Relaxed structures: P-31m PbSb2O6(10-11) on P-31m SrSb2O6(10-11)

1 cell of PbSb2O6(10-11) on 1 of SrSb2O6(10-11), with [1-210] along [1-210]; the film is strained by −0.2% and −0.5% in the plane and +0.5% along its normal. The learned potential PET-MAD placed the film on the substrate, for up to three pairs of terminations. DFT then relaxed up to 6 Å on each side of the interface, with the rest of the substrate held and the rest of the film rigid, and the same atoms of each slab alone.

The interface (72 O, 6 Pb, 24 Sb and 6 Sr atoms), relaxed in r2SCAN+rVV10:
108
Lattice="5.2861 0 0 -2.643 7.0393 0 0 0 53.76" pbc="T T F"
O 4.782 0.345 6.613
O 3.729 3.114 6.575
Sb -0.042 2.027 7.267
O 0.985 3.767 7.303
Sr 0.146 6.207 7.631
O 1.722 1.429 8
Sb 2.661 3.19 8.225
O 3.3 5.043 8.666
O 4.269 2.214 8.958
O 0.986 6.155 9.984
O 1.959 3.378 10.094
Sb 2.644 5.191 10.552
O -1.656 6.897 10.868
Sr 0.02 2.183 11.198
O -0.996 4.482 11.439
Sb 0 6.186 11.727
O 3.294 0.98 12.166
O 1.647 5.215 12.295
O 0.996 2.102 13.476
O -0.651 6.337 13.606
Sb 2.643 1.131 14.045
O 3.639 2.835 14.332
Sr 2.643 5.147 14.625
O 4.29 0.42 14.917
Sb 0 2.124 15.204
O 0.651 3.957 15.643
O 1.647 1.153 15.773
O -1.647 5.08 16.954
O -0.651 2.275 17.084
Sb 0 4.109 17.523
O 0.996 5.812 17.81
Sr 2.643 1.085 18.102
O 1.647 3.397 18.394
Sb 2.643 5.101 18.682
O -1.992 6.934 19.121
O -0.996 4.13 19.25
O 3.639 1.017 20.432
O 1.992 5.252 20.561
Sb 0 0.046 21
O 0.996 1.75 21.284
Sr -0.001 4.064 21.579
O -0.995 6.38 21.869
Sb 2.642 1.046 22.158
O 3.285 2.883 22.596
O 4.29 0.079 22.728
O 0.99 4.014 23.912
O 1.988 1.204 24.034
Sb 2.635 3.038 24.474
O -1.659 4.743 24.773
Sr -0.007 0.022 25.069
O 4.283 2.333 25.34
Sb -0.01 4.035 25.638
O 0.638 5.867 26.085
O 1.631 3.05 26.198
O -1.665 6.995 27.405
O -0.65 4.188 27.522
Sb -0.018 6.026 27.964
O 3.627 0.688 28.248
Pb 2.624 3.013 28.557
O 1.626 5.328 28.85
Sb 2.628 7.028 29.136
O 0.615 1.826 29.586
O -1.015 6.052 29.693
O 3.613 2.961 30.915
O 4.622 0.145 31.018
Sb -0.031 1.979 31.47
O 0.967 3.681 31.763
Pb -0.027 6.003 32.06
O 1.615 1.281 32.348
Sb 2.612 2.982 32.64
O 3.248 4.82 33.089
O 4.257 2.001 33.198
O 0.969 5.955 34.418
O 1.975 3.132 34.526
Sb 2.612 4.972 34.974
O -1.673 6.676 35.263
Pb -0.029 1.954 35.558
O -1.031 4.271 35.859
Sb -0.031 5.975 36.147
O 3.248 0.774 36.596
O 1.614 4.994 36.704
O 0.969 1.909 37.925
O -0.668 6.125 38.033
Sb 2.612 0.926 38.481
O 3.613 2.63 38.77
Pb 2.614 4.947 39.064
O 4.255 0.225 39.365
Sb -0.031 1.929 39.654
O 0.605 3.767 40.102
O 1.614 0.948 40.211
O -1.674 4.902 41.431
O -0.668 2.079 41.539
Sb -0.031 3.919 41.987
O 0.97 5.623 42.276
Pb 2.576 0.876 42.515
O 1.62 3.226 42.863
Sb 2.606 4.931 43.179
O -2.017 6.748 43.633
O -1.017 3.956 43.754
O 3.594 0.881 44.755
O 1.959 5.081 45.059
Sb 2.55 6.936 45.502
O 0.848 1.675 45.671
Pb -0.287 3.841 46.114
Sb 2.604 1.076 46.438
O -1.076 6.408 46.46
O 4.135 0.037 47.148
O 3.07 2.774 47.068

The strained slab of P-31m PbSb2O6(10-11) alone (36 O, 6 Pb and 12 Sb atoms), relaxed in r2SCAN+rVV10:
54
Lattice="5.2861 0 0 -2.643 7.0393 0 0 0 33.6" pbc="T T F"
O -1.553 6.844 6.996
O -0.509 4.115 7.11
O 3.65 0.482 7.687
Sb -0.027 5.814 7.711
Pb 2.869 3.046 8.03
O 1.734 5.213 8.46
Sb -2.616 6.989 8.633
O 0.614 1.806 9.065
O -1.013 6.017 9.387
O 3.598 2.943 10.366
O 4.594 0.149 10.497
Sb -0.027 1.967 10.94
O 0.955 3.672 11.255
Pb 0.005 6.025 11.612
O 1.613 1.278 11.84
Sb 2.608 2.982 12.124
O 3.244 4.82 12.573
O 4.253 2.001 12.682
O 0.964 5.955 13.902
O 1.97 3.132 14.01
Sb 2.607 4.972 14.458
O -1.678 6.676 14.747
Pb -0.034 1.953 15.041
O -1.036 4.271 15.342
Sb -0.035 5.975 15.631
O 3.244 0.774 16.08
O 1.61 4.994 16.188
O 0.964 1.909 17.409
O -0.673 6.125 17.516
Sb 2.607 0.925 17.965
O 3.608 2.63 18.254
Pb 2.609 4.946 18.548
O 4.25 0.225 18.849
Sb -0.035 1.928 19.137
O 0.601 3.767 19.586
O 1.61 0.948 19.695
O -1.679 4.902 20.915
O -0.673 2.079 21.023
Sb -0.036 3.918 21.471
O 0.965 5.623 21.76
Pb 2.571 0.876 21.999
O 1.616 3.226 22.347
Sb 2.601 4.931 22.663
O -2.022 6.748 23.116
O -1.022 3.956 23.238
O 3.589 0.88 24.239
O 1.954 5.081 24.543
Sb 2.545 6.936 24.986
O 0.843 1.674 25.155
Pb -0.292 3.841 25.598
Sb 2.6 1.075 25.921
O -1.08 6.408 25.944
O 4.13 0.036 26.632
O 3.065 2.774 26.552
